Relaxed point defects in GeAs2Se4 (R-3m)

Each is one defect in a periodic cell, named by the atoms that it adds and removes. Nearby atoms may have rearranged, and its site needn't be the most stable one. Unless it was free, the lattice is the bulk crystal's, which may come from another functional.

One Se vacancy (As18Ge9Se35), relaxed in HSE06+D3(BJ):
62
Lattice="11.2927 0 0 -5.6463 -9.7798 0 -18.8212 -10.8664 -12.2919" pbc="T T T"
Ge -14.998 -17.463 -12.209
Ge -18.683 -17.307 -12.189
Ge -16.976 -14.037 -12.209
Ge -13.14 -14.107 -12.134
Se -11.272 -13.028 -10.811
Se -7.541 -13.024 -10.765
Se -9.403 -9.799 -10.765
Se -5.611 -9.76 -10.753
Se -16.911 -16.284 -10.717
Se -13.176 -16.292 -10.729
Se -9.338 -16.31 -10.662
Se -15.051 -13.045 -10.729
Se -13.147 -9.712 -10.662
As -3.657 -8.631 -9.132
As -15.016 -15.189 -8.856
As -7.64 -15.197 -8.918
As -11.334 -8.798 -8.918
As -11.186 -15.142 -8.824
As -13.06 -11.896 -8.824
As -5.579 -11.891 -8.579
As -7.441 -8.666 -8.579
Se -9.387 -14.127 -7.56
Se -11.282 -10.846 -7.56
Se -1.859 -7.593 -7.593
Se -13.119 -14.094 -7.485
Se -3.636 -10.894 -7.486
Se -5.606 -7.481 -7.486
Se -5.573 -14.105 -7.439
Se -9.356 -7.553 -7.439
As -7.316 -10.744 -7.056
Se -5.945 -9.952 -5.245
Se -7.515 -13.162 -4.91
Se -9.509 -9.707 -4.91
Se 0 -6.52 -4.917
Se -11.343 -13.069 -4.769
Se -3.749 -13.074 -4.842
Se -1.872 -9.733 -4.847
Se -7.55 -6.489 -4.842
Se -3.719 -6.535 -4.847
As -5.696 -12.141 -3.589
As -0.012 -8.652 -3.562
As -7.716 -8.642 -3.589
As -1.852 -5.464 -3.562
As -3.538 -8.562 -3.42
As -1.909 -12.002 -3.268
As -5.702 -5.433 -3.268
As 1.913 -5.416 -3.343
As -9.619 -12.074 -3.226
Se -1.974 -7.659 -1.767
Se 1.909 -7.612 -1.767
Se 3.753 -4.353 -1.758
Se 0.009 -4.321 -1.767
Se -7.532 -10.869 -1.652
Se 0.003 -10.919 -1.722
Se -3.808 -4.318 -1.722
Se -3.755 -10.883 -1.627
Se -5.656 -7.591 -1.627
Ge 2.001 -9.807 -0.068
Ge -1.846 -3.144 -0.068
Ge 7.418 -6.602 -0.021
Ge 3.638 -0.055 -0.021
Ge 11.252 -0.024 -0.019

Sb in place of one Se atom (As14Ge7SbSe27, charge -1), loosely relaxed in r2SCAN+rVV10:
49
Lattice="-9.5497 -3.3081 0 -7.6397 6.6162 0 -1.9099 -1.1027 -12.5643" pbc="T T T"
Ge -13.448 -1.199 -12.461
Ge -11.376 2.199 -12.452
Ge -15.304 2.312 -12.5
Se -9.545 -3.305 -11.035
Se -15.262 -0.095 -10.961
Se -3.813 0.026 -11.024
Se -11.402 0.067 -10.977
Se -13.414 3.346 -10.988
Se -9.541 3.296 -11.014
Se -7.619 -0.022 -10.868
As -5.746 1.117 -9.382
As -7.513 -2.225 -9.317
As -9.521 1.02 -9.312
As -13.321 1.081 -9.212
As -11.412 -2.203 -8.866
As -11.431 4.391 -8.869
As -7.6 4.406 -8.84
Se -5.727 -1.141 -7.771
Se -13.285 -1.026 -7.767
Se -9.493 -1.049 -7.773
Se -7.537 2.208 -7.771
Se -15.182 2.161 -7.729
Se -11.45 2.214 -7.736
Sb -9.525 5.525 -7.215
Se -7.673 -0.042 -4.86
Se -3.891 0.089 -4.863
Se -9.542 -3.284 -4.806
Se -11.516 0.033 -4.844
Se -5.866 3.235 -4.811
Se -13.4 3.299 -4.816
Se -9.608 3.256 -4.808
As -5.764 1.133 -3.452
As -9.639 1.151 -3.467
As -11.571 -2.269 -3.419
As -7.759 -2.106 -3.401
As -13.272 1.149 -3.41
As -11.578 4.289 -3.368
As -7.594 4.346 -3.365
Se -11.48 2.241 -1.823
Se -9.497 -1.107 -1.669
Se -15.327 2.169 -1.651
Se -3.808 2.213 -1.697
Se -7.693 2.253 -1.682
Se -9.597 5.583 -1.686
Se -5.731 -1.137 -1.623
Ge -7.67 -0.136 -0.057
Ge -3.735 0.016 -0.103
Ge -17.193 3.294 -0.096
Ge -5.803 3.383 -0.082

Sb in place of one Se atom (As14Ge7SbSe27, charge +1), loosely relaxed in r2SCAN+rVV10:
49
Lattice="-9.5497 -3.3081 0 -7.6397 6.6162 0 -1.9099 -1.1027 -12.5643" pbc="T T T"
Ge -13.421 -1.167 -12.507
Ge -9.55 -1.134 -12.542
Ge -15.304 2.301 -12.539
Ge -19.041 2.219 -12.367
Se -9.555 3.295 -11.113
Se -9.512 -3.398 -11.003
Se -3.779 -0.03 -11.041
Se -15.298 -0.161 -10.91
Se -11.432 -0.121 -10.858
Se -7.605 -0.098 -10.864
Se -13.437 3.281 -10.894
As -7.391 -2.114 -9.326
As -5.59 1.249 -9.281
As -9.421 1.079 -9.162
As -13.473 1.23 -9.198
As -11.387 -1.867 -9.088
As -11.415 4.333 -8.714
As -7.636 4.351 -8.718
Se -13.315 -1.061 -7.784
Se -9.513 -0.952 -7.751
Se -5.705 -1.27 -7.662
Se -11.525 2.116 -7.702
Se -7.518 2.089 -7.712
Se -15.244 2.057 -7.646
Sb -9.55 5.436 -7.036
Se -9.596 3.573 -5.143
Se -9.44 -3.334 -4.906
Se -7.651 -0.129 -4.875
Se -5.861 3.197 -4.908
Se -11.51 -0.099 -4.847
Se -3.959 0.043 -4.821
Se -13.425 3.29 -4.811
As -7.636 4.51 -3.654
As -11.635 -2.065 -3.469
As -7.579 -2.132 -3.469
As -5.906 1.21 -3.517
As -11.484 4.531 -3.359
As -9.708 0.906 -3.294
As -13.396 1.339 -3.281
Se -9.553 -1.028 -1.783
Se -11.478 2.151 -1.819
Se -15.288 2.106 -1.707
Se -3.81 2.119 -1.686
Se -9.569 5.45 -1.687
Se -5.72 -1.192 -1.624
Se -7.721 2.176 -1.636
Ge -3.708 0.06 -0.132
Ge -9.459 3.431 -0.149
Ge -5.806 3.368 -0.124

Zr in place of one As atom (As13Ge7Se28Zr, charge +1), relaxed in r2SCAN+rVV10:
49
Lattice="-9.5497 -3.3081 0 -7.6397 6.6162 0 -1.9099 -1.1027 -12.5643" pbc="T T T"
Ge -9.546 -1.104 -12.52
Se -9.552 -3.303 -10.912
Se -3.826 -0.056 -10.891
Se -15.294 0.03 -10.912
Se -11.453 -0.009 -10.922
Se -7.638 -0.005 -10.928
Se -13.298 3.317 -10.895
Se -9.59 3.32 -10.891
Zr -11.43 4.417 -9.294
As -11.433 -2.222 -9.153
As -7.642 -2.188 -9.178
As -9.53 1.088 -9.181
As -7.546 4.41 -9.166
As -13.324 1.037 -9.148
As -5.748 1.116 -9.122
Se -13.343 -1.098 -7.757
Se -9.49 -1.098 -7.794
Se -5.728 -1.034 -7.763
Se -15.239 2.201 -7.782
Se -11.422 2.16 -7.765
Se -7.597 2.223 -7.763
Se -9.507 5.547 -7.761
Se -9.595 -3.313 -4.801
Se -11.525 -0.031 -4.805
Se -7.692 -0.011 -4.782
Se -3.873 -0.031 -4.793
Se -13.423 3.293 -4.805
Se -9.596 3.289 -4.795
Se -5.774 3.299 -4.795
As -13.393 1.093 -3.457
As -11.494 -2.213 -3.403
As -7.663 -2.205 -3.396
As -9.559 1.118 -3.399
As -5.769 1.096 -3.386
As -11.49 4.429 -3.391
As -7.676 4.423 -3.414
Se -9.561 -1.108 -1.618
Se -5.724 -1.085 -1.637
Se -15.287 2.222 -1.616
Se -11.455 2.205 -1.611
Se -7.655 2.207 -1.64
Se -3.818 2.201 -1.618
Se -9.557 5.513 -1.646
Ge -9.54 -3.301 -0.062
Ge -11.434 0.059 -0.072
Ge -3.826 -0.004 -0.026
Ge -13.413 3.286 -0.017
Ge -9.538 3.293 -0.042
Ge -5.684 3.276 -0.048

Zr in place of one As atom (As13Ge7Se28Zr, charge -1), relaxed in r2SCAN+rVV10:
49
Lattice="-9.5497 -3.3081 0 -7.6397 6.6162 0 -1.9099 -1.1027 -12.5643" pbc="T T T"
Ge -9.517 -1.14 -12.458
Ge -13.303 -0.943 -12.476
Ge -5.822 -1.089 -12.405
Se -9.578 3.519 -11.252
Se -11.447 0.043 -10.973
Se -7.67 0.025 -10.968
Se -9.572 -3.27 -10.914
Se -15.249 -0.065 -10.856
Se -13.237 3.28 -10.913
Se -3.901 -0.084 -10.76
Zr -11.311 4.158 -9.253
As -11.163 -2.302 -9.178
As -5.537 0.944 -9.17
As -13.431 0.818 -9.144
As -7.658 -2.217 -9.039
As -7.566 4.322 -8.893
As -9.9 1.79 -8.749
Se -5.651 -1.154 -7.781
Se -9.508 5.573 -7.756
Se -9.403 -1.337 -7.7
Se -13.365 -1.182 -7.733
Se -15.222 2.075 -7.727
Se -7.79 2.338 -7.545
Se -11.769 2.301 -7.369
Se -11.538 -0.062 -4.882
Se -7.711 -0.003 -4.853
Se -9.667 3.459 -4.888
Se -9.621 -3.292 -4.822
Se -3.909 -0.02 -4.826
Se -5.734 3.24 -4.848
Se -13.507 3.27 -4.834
As -13.367 1.016 -3.55
As -11.463 4.421 -3.494
As -11.512 -2.236 -3.422
As -7.657 -2.225 -3.36
As -9.482 0.902 -3.428
As -5.705 1.223 -3.378
As -7.865 4.473 -3.445
Se -9.585 -0.987 -1.796
Se -9.552 5.51 -1.772
Se -7.65 2.233 -1.687
Se -3.842 2.19 -1.699
Se -15.328 2.286 -1.661
Se -5.763 -1.124 -1.597
Se -11.517 2.188 -1.608
Ge -17.15 3.267 -0.204
Ge -13.329 3.29 -0.162
Ge -5.713 3.171 -0.1
Ge -9.529 3.298 -0.041

Zr in place of one As atom (As13Ge7Se28Zr, atomic moments summing to 0.6 μB), loosely relaxed in r2SCAN+rVV10:
49
Lattice="-9.5497 -3.3081 0 -7.6397 6.6162 0 -1.9099 -1.1027 -12.5643" pbc="T T T"
Ge -9.531 -1.139 -12.457
Ge -13.323 -0.957 -12.528
Ge -5.836 -1.076 -12.408
Se -9.591 3.495 -11.091
Se -11.457 0.013 -10.974
Se -9.584 -3.29 -10.948
Se -7.673 -0.002 -10.945
Se -13.246 3.26 -10.903
Se -15.245 -0.07 -10.831
Se -3.912 -0.096 -10.774
Zr -11.394 4.218 -9.27
As -11.229 -2.311 -9.166
As -13.436 0.853 -9.212
As -5.596 1.02 -9.18
As -7.629 -2.15 -9.02
As -7.53 4.387 -8.948
As -9.779 1.636 -8.846
Se -13.374 -1.169 -7.767
Se -9.531 5.528 -7.775
Se -9.45 -1.26 -7.722
Se -5.7 -1.126 -7.746
Se -15.215 2.101 -7.716
Se -7.712 2.326 -7.621
Se -11.627 2.265 -7.462
Se -11.526 -0.05 -4.868
Se -5.7 3.219 -4.865
Se -13.488 3.25 -4.856
Se -9.634 3.417 -4.862
Se -9.632 -3.287 -4.807
Se -7.715 -0.007 -4.821
Se -3.895 -0.043 -4.827
As -13.388 1.044 -3.586
As -11.452 4.449 -3.476
As -11.482 -2.241 -3.408
As -7.661 -2.199 -3.376
As -9.515 0.954 -3.42
As -5.709 1.217 -3.39
As -7.865 4.48 -3.403
Se -9.591 -1.037 -1.76
Se -9.556 5.501 -1.763
Se -7.656 2.217 -1.679
Se -3.859 2.157 -1.652
Se -5.769 -1.151 -1.606
Se -11.489 2.18 -1.581
Se -15.327 2.27 -1.619
Ge -5.719 3.19 -0.177
Ge -13.356 3.31 -0.16
Ge -17.116 3.301 -0.081
Ge -9.564 3.292 -0.012

Zr in place of one As atom (As13Ge7Se28Zr, charge +1), relaxed in HSE06:
49
Lattice="-9.5497 -3.3081 0 -7.6397 6.6162 0 -1.9099 -1.1027 -12.5643" pbc="T T T"
Ge -15.411 2.165 -12.498
Ge -11.445 2.223 -12.453
Ge -9.55 -1.122 -12.327
Se -9.536 -3.301 -10.993
Se -3.794 -0.086 -10.914
Se -11.382 0.016 -10.907
Se -9.595 3.318 -10.881
Se -7.62 -0.078 -10.827
Se -15.298 0.094 -10.816
Se -13.289 3.28 -10.82
As -9.679 1.056 -9.296
Zr -11.385 4.432 -9.313
As -7.64 -1.953 -9.2
As -13.358 1.183 -9.075
As -7.326 4.239 -9.109
As -11.548 -2.311 -8.974
As -5.69 1.126 -9.029
Se -9.53 -1.066 -7.833
Se -5.749 -1.011 -7.798
Se -11.399 2.176 -7.786
Se -7.484 2.192 -7.758
Se -13.32 -1.13 -7.702
Se -15.163 2.067 -7.712
Se -9.661 5.583 -7.658
Se -9.608 -3.143 -4.888
Se -7.526 -0.106 -4.864
Se -11.591 0.064 -4.822
Se -13.519 3.246 -4.837
Se -9.544 3.22 -4.801
Se -5.787 3.207 -4.792
Se -3.813 -0.013 -4.744
As -7.696 -2.196 -3.628
As -11.375 -2.206 -3.455
As -5.795 0.994 -3.457
As -13.468 1.167 -3.496
As -9.812 1.238 -3.43
As -7.683 4.109 -3.421
As -11.506 4.659 -3.171
Se -7.644 2.272 -1.76
Se -5.674 -1.096 -1.679
Se -11.437 2.154 -1.73
Se -9.584 5.543 -1.718
Se -9.565 -1.121 -1.579
Se -15.273 2.173 -1.57
Se -3.796 2.181 -1.584
Ge -11.433 -0.026 -0.277
Ge -5.71 3.339 -0.238
Ge -3.778 0.004 -0.08
Ge -9.544 -3.211 0.001

Zr in place of one As atom (As13Ge7Se28Zr, atomic moments summing to 0.6 μB), relaxed in HSE06:
49
Lattice="-9.5497 -3.3081 0 -7.6397 6.6162 0 -1.9099 -1.1027 -12.5643" pbc="T T T"
Ge -9.5 -1.113 -12.485
Ge -13.315 -0.938 -12.534
Ge -11.468 2.147 -12.536
Ge -5.849 -1.102 -12.386
Se -9.597 3.507 -11.085
Se -11.467 0.031 -10.983
Se -7.669 -0.009 -10.989
Se -9.588 -3.265 -10.936
Se -13.261 3.272 -10.892
Se -15.232 -0.094 -10.785
Se -3.941 -0.079 -10.753
Zr -11.411 4.232 -9.274
As -11.159 -2.318 -9.223
As -13.492 0.846 -9.225
As -5.56 1.026 -9.183
As -7.591 -2.201 -9.008
As -7.585 4.392 -8.978
As -9.785 1.645 -8.824
Se -9.432 -1.285 -7.767
Se -13.432 -1.143 -7.78
Se -15.241 2.124 -7.765
Se -9.491 5.566 -7.813
Se -5.714 -1.152 -7.744
Se -7.764 2.391 -7.619
Se -11.619 2.292 -7.472
Se -9.661 3.502 -4.86
Se -9.627 -3.271 -4.768
Se -11.524 -0.048 -4.828
Se -7.717 -0.05 -4.81
Se -3.891 -0.022 -4.77
Se -13.503 3.238 -4.816
Se -5.642 3.2 -4.821
As -13.387 1.009 -3.552
As -9.502 0.855 -3.453
As -11.429 4.465 -3.467
As -11.455 -2.256 -3.378
As -7.637 -2.262 -3.399
As -5.645 1.208 -3.363
As -7.907 4.486 -3.394
Se -9.615 -1.015 -1.79
Se -9.549 5.503 -1.799
Se -7.665 2.245 -1.671
Se -3.871 2.155 -1.679
Se -5.776 -1.161 -1.589
Se -11.487 2.193 -1.581
Se -15.344 2.29 -1.624
Ge -5.753 3.151 -0.203
Ge -13.334 3.292 -0.217
Ge -17.095 3.308 -0.062

Zr in place of one As atom (As13Ge7Se28Zr, charge -1), relaxed in HSE06:
49
Lattice="-9.5497 -3.3081 0 -7.6397 6.6162 0 -1.9099 -1.1027 -12.5643" pbc="T T T"
Ge -9.511 -1.137 -12.512
Ge -13.307 -0.941 -12.549
Ge -5.791 -1.146 -12.29
Se -9.552 3.518 -11.244
Se -7.668 0.014 -11.006
Se -11.441 0.063 -11.011
Se -9.541 -3.236 -10.856
Se -13.23 3.319 -10.907
Se -15.222 -0.045 -10.821
Se -3.865 -0.065 -10.703
As -13.495 0.765 -9.258
As -11.064 -2.301 -9.164
Zr -11.287 4.185 -9.245
As -5.526 0.921 -9.144
As -7.603 -2.303 -8.978
As -7.58 4.352 -8.932
As -9.914 1.83 -8.696
Se -13.46 -1.15 -7.759
Se -5.619 -1.154 -7.769
Se -15.179 2.087 -7.757
Se -9.444 5.605 -7.771
Se -9.337 -1.346 -7.678
Se -7.788 2.415 -7.561
Se -11.722 2.422 -7.326
Se -7.706 0.094 -4.872
Se -9.723 3.553 -4.935
Se -9.575 -3.305 -4.774
Se -11.511 -0.092 -4.841
Se -3.927 0.013 -4.847
Se -5.686 3.188 -4.818
Se -13.49 3.376 -4.833
As -11.583 4.455 -3.624
As -9.555 0.862 -3.469
As -5.842 1.138 -3.501
As -11.494 -2.282 -3.352
As -13.379 0.775 -3.414
As -7.979 4.511 -3.434
As -7.599 -2.35 -3.342
Se -9.62 -0.95 -1.822
Se -3.817 2.209 -1.772
Se -9.541 5.544 -1.777
Se -7.652 2.22 -1.652
Se -15.324 2.316 -1.71
Se -5.749 -1.12 -1.56
Se -11.523 2.206 -1.587
Ge -17.181 3.26 -0.199
Ge -13.34 3.301 -0.199
Ge -5.783 3.081 -0.103
Ge -9.546 3.216 0.001

Ga in place of one Ge atom (As14GaGe6Se28, charge -1), relaxed in r2SCAN+rVV10:
49
Lattice="-9.5497 -3.3081 0 -7.6397 6.6162 0 -1.9099 -1.1027 -12.5643" pbc="T T T"
Ge -13.364 -1.083 -12.55
Ge -5.742 -1.092 -12.559
Se -11.46 -0.014 -10.955
Se -13.364 3.303 -10.952
Se -9.546 -3.306 -10.909
Se -15.273 -0.01 -10.939
Se -7.631 -0.006 -10.929
Se -3.824 -0.002 -10.902
Se -9.54 3.277 -10.915
As -7.692 -2.254 -9.241
As -11.375 -2.187 -9.152
As -5.615 1.039 -9.233
As -13.359 1.09 -9.182
As -9.501 1.198 -9.182
As -11.464 4.42 -9.151
As -7.63 4.376 -9.165
Se -13.298 -1.07 -7.778
Se -9.467 -1.13 -7.776
Se -5.631 -1.074 -7.79
Se -15.233 2.189 -7.791
Se -11.438 2.226 -7.773
Se -7.662 2.239 -7.771
Se -9.491 5.534 -7.784
Se -9.608 -3.332 -4.795
Se -11.434 -0.036 -4.808
Se -7.661 -0.021 -4.807
Se -3.866 0.016 -4.788
Se -13.468 3.276 -4.789
Se -9.632 3.332 -4.802
Se -5.8 3.274 -4.805
As -11.474 -2.157 -3.407
As -7.639 -2.209 -3.416
As -9.594 1.011 -3.394
As -5.741 1.122 -3.398
As -7.724 4.401 -3.43
As -13.487 1.176 -3.342
As -11.413 4.46 -3.338
Se -9.557 -1.073 -1.661
Se -15.275 2.208 -1.674
Se -9.552 5.507 -1.662
Se -5.734 -1.1 -1.622
Se -11.468 2.212 -1.645
Se -7.639 2.214 -1.616
Se -3.823 2.21 -1.636
Ga -9.55 -3.306 -0.005
Ge -7.644 0.013 -0.01
Ge -13.355 3.304 -0.019
Ge -9.546 3.301 -0.002
Ge -5.738 3.29 -0.015

Ga in place of one Ge atom (As14GaGe6Se28, charge +1), relaxed in r2SCAN+rVV10:
49
Lattice="-9.5497 -3.3081 0 -7.6397 6.6162 0 -1.9099 -1.1027 -12.5643" pbc="T T T"
Ge -15.273 2.192 -12.534
Ge -7.635 2.222 -12.523
Se -3.726 -0.046 -11.065
Se -9.586 -3.361 -10.982
Se -7.649 0.001 -10.953
Se -9.543 3.408 -11.017
Se -15.266 -0.001 -10.927
Se -11.455 0.023 -10.921
Se -13.377 3.305 -10.918
As -11.47 -2.245 -9.179
As -7.561 -2.197 -9.18
As -9.533 0.995 -9.222
As -13.318 1.133 -9.212
As -11.403 4.381 -9.193
As -7.584 4.441 -9.22
As -5.738 1.171 -9.078
Se -13.334 -1.093 -7.779
Se -9.543 -1.063 -7.795
Se -5.699 -1.106 -7.77
Se -11.386 2.249 -7.8
Se -7.537 2.228 -7.765
Se -15.23 2.268 -7.806
Se -9.517 5.522 -7.778
Se -9.589 -3.311 -4.79
Se -11.568 -0.023 -4.805
Se -7.724 -0.025 -4.764
Se -3.875 -0.045 -4.767
Se -13.409 3.322 -4.786
Se -9.569 3.272 -4.771
Se -5.772 3.319 -4.79
As -13.359 1.036 -3.481
As -11.514 -2.227 -3.362
As -5.765 1.061 -3.36
As -9.547 1.198 -3.357
As -11.528 4.378 -3.391
As -7.607 4.463 -3.391
As -7.692 -2.182 -3.349
Se -5.736 -1.086 -1.649
Se -11.461 2.227 -1.616
Se -7.657 2.19 -1.64
Se -3.838 2.219 -1.644
Se -9.524 5.576 -1.577
Se -9.561 -1.191 -1.549
Se -15.375 2.264 -1.518
Ge -11.459 -0.027 -0.029
Ge -7.623 0.023 -0.007
Ge -3.813 0.013 -0.027
Ga -17.187 3.308 -0.001
Ge -9.561 3.291 -0.014

Ga in place of one Ge atom (As32GaGe15Se64, atomic moments summing to 0.7 μB), relaxed in r2SCAN+rVV10:
112
Lattice="-15.2795 0 0 -7.6397 -13.2324 0 -7.6397 4.4108 12.5643" pbc="T T T"
Ge -15.279 -13.23 0
Ge -11.457 -13.227 0.003
Ga -7.64 -13.23 0
Ge -9.546 -9.925 0.003
Ge -15.28 -6.614 -0.001
Ge -11.459 -6.613 0
Ge -7.639 -6.613 0.002
Ge -3.82 -6.613 0.001
Ge -13.374 -3.301 0
Ge -9.549 -3.306 0.001
Ge -5.732 -3.305 0.003
Se -21.035 -12.149 1.609
Se -17.192 -12.132 1.637
Se -13.366 -12.133 1.637
Se -9.52 -12.148 1.601
Se -19.101 -8.826 1.635
Se -15.279 -8.824 1.634
Se -11.455 -8.826 1.636
Se -7.639 -8.819 1.64
Se -17.19 -5.513 1.634
Se -13.369 -5.513 1.636
Se -9.549 -5.515 1.64
Se -5.728 -5.515 1.642
Se -15.277 -2.175 1.607
Se -11.459 -2.21 1.639
Se -7.639 -2.206 1.643
Se -3.82 -2.208 1.638
As -22.907 -11.021 3.395
As -19.093 -11.022 3.393
As -15.27 -11.017 3.401
As -11.449 -11.021 3.397
As -20.998 -7.713 3.408
As -17.177 -7.712 3.404
As -13.358 -7.711 3.4
As -9.539 -7.714 3.409
As -19.086 -4.402 3.406
As -15.267 -4.399 3.402
As -11.454 -4.402 3.41
As -7.63 -4.403 3.411
As -17.174 -1.092 3.393
As -13.365 -1.087 3.388
As -9.544 -1.093 3.408
As -5.718 -1.093 3.408
Se -24.822 -9.922 4.79
Se -20.998 -9.923 4.791
Se -17.178 -9.915 4.794
Se -13.357 -9.916 4.796
Se -22.908 -6.61 4.8
Se -19.082 -6.611 4.799
Se -15.269 -6.606 4.796
Se -11.456 -6.611 4.799
Se -20.997 -3.299 4.798
Se -17.171 -3.293 4.791
Se -13.368 -3.294 4.791
Se -9.542 -3.299 4.8
Se -19.078 0.01 4.789
Se -15.271 0.01 4.793
Se -11.459 0.011 4.79
Se -7.632 0.014 4.797
Se -22.927 -8.832 7.767
Se -19.1 -8.828 7.774
Se -15.288 -8.827 7.771
Se -11.481 -8.828 7.775
Se -21.016 -5.518 7.765
Se -17.191 -5.521 7.773
Se -13.387 -5.524 7.774
Se -9.562 -5.518 7.766
Se -19.104 -2.207 7.765
Se -15.29 -2.212 7.769
Se -11.476 -2.206 7.766
Se -7.651 -2.207 7.764
Se -17.202 1.097 7.769
Se -13.38 1.097 7.77
Se -9.561 1.106 7.773
Se -5.738 1.105 7.774
As -24.842 -7.725 9.155
As -21.015 -7.723 9.156
As -17.194 -7.726 9.171
As -13.386 -7.724 9.173
As -22.929 -4.414 9.154
As -19.107 -4.414 9.156
As -15.29 -4.417 9.164
As -11.473 -4.415 9.158
As -21.02 -1.102 9.155
As -17.202 -1.105 9.165
As -13.382 -1.104 9.158
As -9.56 -1.103 9.157
As -19.11 2.204 9.167
As -15.29 2.2 9.163
As -11.465 2.206 9.172
As -7.653 2.206 9.169
Se -26.739 -6.61 10.925
Se -22.919 -6.611 10.922
Se -19.099 -6.608 10.925
Se -24.831 -3.302 10.922
Se -21.009 -3.303 10.924
Se -17.19 -3.304 10.928
Se -13.37 -3.305 10.929
Se -22.92 0.002 10.924
Se -19.104 0.008 10.928
Se -15.28 0.007 10.929
Se -11.458 0.009 10.929
Se -17.193 3.315 10.928
Se -13.368 3.315 10.927
Se -15.281 -6.644 10.956
Se -21.039 3.329 10.963
Se -9.524 3.329 10.956
Ge -24.828 -5.511 12.562
Ge -21.009 -5.51 12.562
Ge -13.37 -5.509 12.563
Ge -9.549 1.105 12.562
Ge -19.103 4.41 12.563

One Se vacancy (As18Ge9Se35), relaxed in r2SCAN+D4:
62
Lattice="5.7288 9.9225 0 -11.4575 0 0 15.2767 11.025 12.6201" pbc="T T T"
Ge -7.706 0.096 0.027
Ge -9.598 3.144 0.044
Ge -1.869 3.103 0.005
Ge 3.708 6.539 0.055
Ge 0.007 6.732 0.147
Ge 1.98 9.861 0.125
Se -3.842 10.997 1.539
Se -7.623 4.427 1.586
Se -1.936 7.669 1.609
Se 1.893 7.725 1.554
Se 3.788 10.988 1.607
Se -0.068 11.057 1.746
Se -3.809 4.427 1.807
Se -5.687 7.703 1.832
Se -0.059 4.289 1.871
As -2.131 5.604 3.24
As -5.71 5.236 3.345
As -1.66 11.892 3.518
As 2.057 12.005 3.486
As 4.229 8.532 3.649
As 5.724 12.504 3.631
As 1.845 5.66 3.755
As 6.808 8.629 3.833
As 0.119 8.886 3.798
Se -3.984 6.555 4.912
Se 0.03 13.161 4.874
Se 3.747 13.224 4.925
Se 3.851 6.526 4.996
Se -1.761 9.937 4.967
Se 1.977 9.963 5.012
Se 7.518 13.477 5.012
Se 0.028 6.759 5.052
Se 4.013 10.891 7.507
Se 7.646 11.139 7.552
Se 5.566 14.288 7.588
Se 5.762 7.693 7.692
Se 13.302 14.335 7.695
Se 9.553 14.373 7.682
Se 9.511 7.592 7.78
Se 2.028 7.762 7.76
Se 11.358 11.124 7.75
As 5.718 12.095 8.801
As 9.455 12.2 8.907
As 3.763 15.3 8.93
As 3.95 8.856 8.958
As 11.47 15.444 9.165
As 7.802 15.658 9.229
As 7.745 8.594 9.265
As 13.052 12.103 9.283
As 11.464 8.784 9.538
Se 13.259 9.978 10.937
Se 11.516 13.234 10.858
Se 9.51 16.479 10.853
Se 13.293 16.579 10.863
Se 9.533 9.775 10.979
Se 5.774 9.946 11.018
Se 17.291 16.608 10.968
Se 7.61 13.239 11.097
Se 15.258 13.195 11.09
Ge 11.599 17.74 12.462
Ge 3.941 11.05 12.576
Ge 9.363 14.332 12.597

Ag in place of one Ge atom (AgAs14Ge6Se28, charge -1), relaxed in r2SCAN+rVV10:
49
Lattice="-9.5497 -3.3081 0 -7.6398 6.6162 0 -1.9099 -1.1027 -12.5644" pbc="T T T"
Ge -5.754 -1.076 -12.551
Ge -11.463 2.185 -12.561
Ge -7.674 2.2 -12.563
Se -11.459 -0.001 -10.963
Se -7.643 0.004 -10.958
Se -13.356 3.307 -10.952
Se -9.507 -3.301 -10.879
Se -15.269 -0.003 -10.923
Se -3.86 0.012 -10.906
Se -9.528 3.28 -10.926
As -7.709 -2.246 -9.257
As -11.382 -2.231 -9.159
As -13.34 1.115 -9.215
As -5.61 1.096 -9.168
As -9.494 1.198 -9.196
As -7.594 4.381 -9.199
As -11.476 4.46 -9.161
Se -13.322 -1.064 -7.784
Se -9.488 -1.136 -7.792
Se -5.615 -1.062 -7.769
Se -15.237 2.219 -7.821
Se -11.411 2.238 -7.79
Se -7.639 2.262 -7.764
Se -9.501 5.547 -7.796
Se -9.599 -3.343 -4.785
Se -11.459 -0.06 -4.814
Se -7.689 -0.033 -4.787
Se -3.865 -0.013 -4.761
Se -13.483 3.265 -4.809
Se -9.611 3.343 -4.787
Se -5.777 3.271 -4.797
As -7.627 -2.251 -3.405
As -11.512 -2.164 -3.373
As -9.6 1.007 -3.378
As -13.491 1.118 -3.406
As -5.755 1.096 -3.364
As -7.718 4.447 -3.425
As -11.394 4.451 -3.322
Se -9.568 -1.075 -1.65
Se -15.24 2.195 -1.67
Se -3.828 2.203 -1.653
Se -9.593 5.501 -1.691
Se -5.743 -1.103 -1.622
Se -11.455 2.203 -1.616
Se -7.642 2.202 -1.609
Ge -11.429 0.007 0.001
Ge -7.635 0.027 -0.017
Ag -0.001 0 -0.005
Ge -13.341 3.286 -0.031
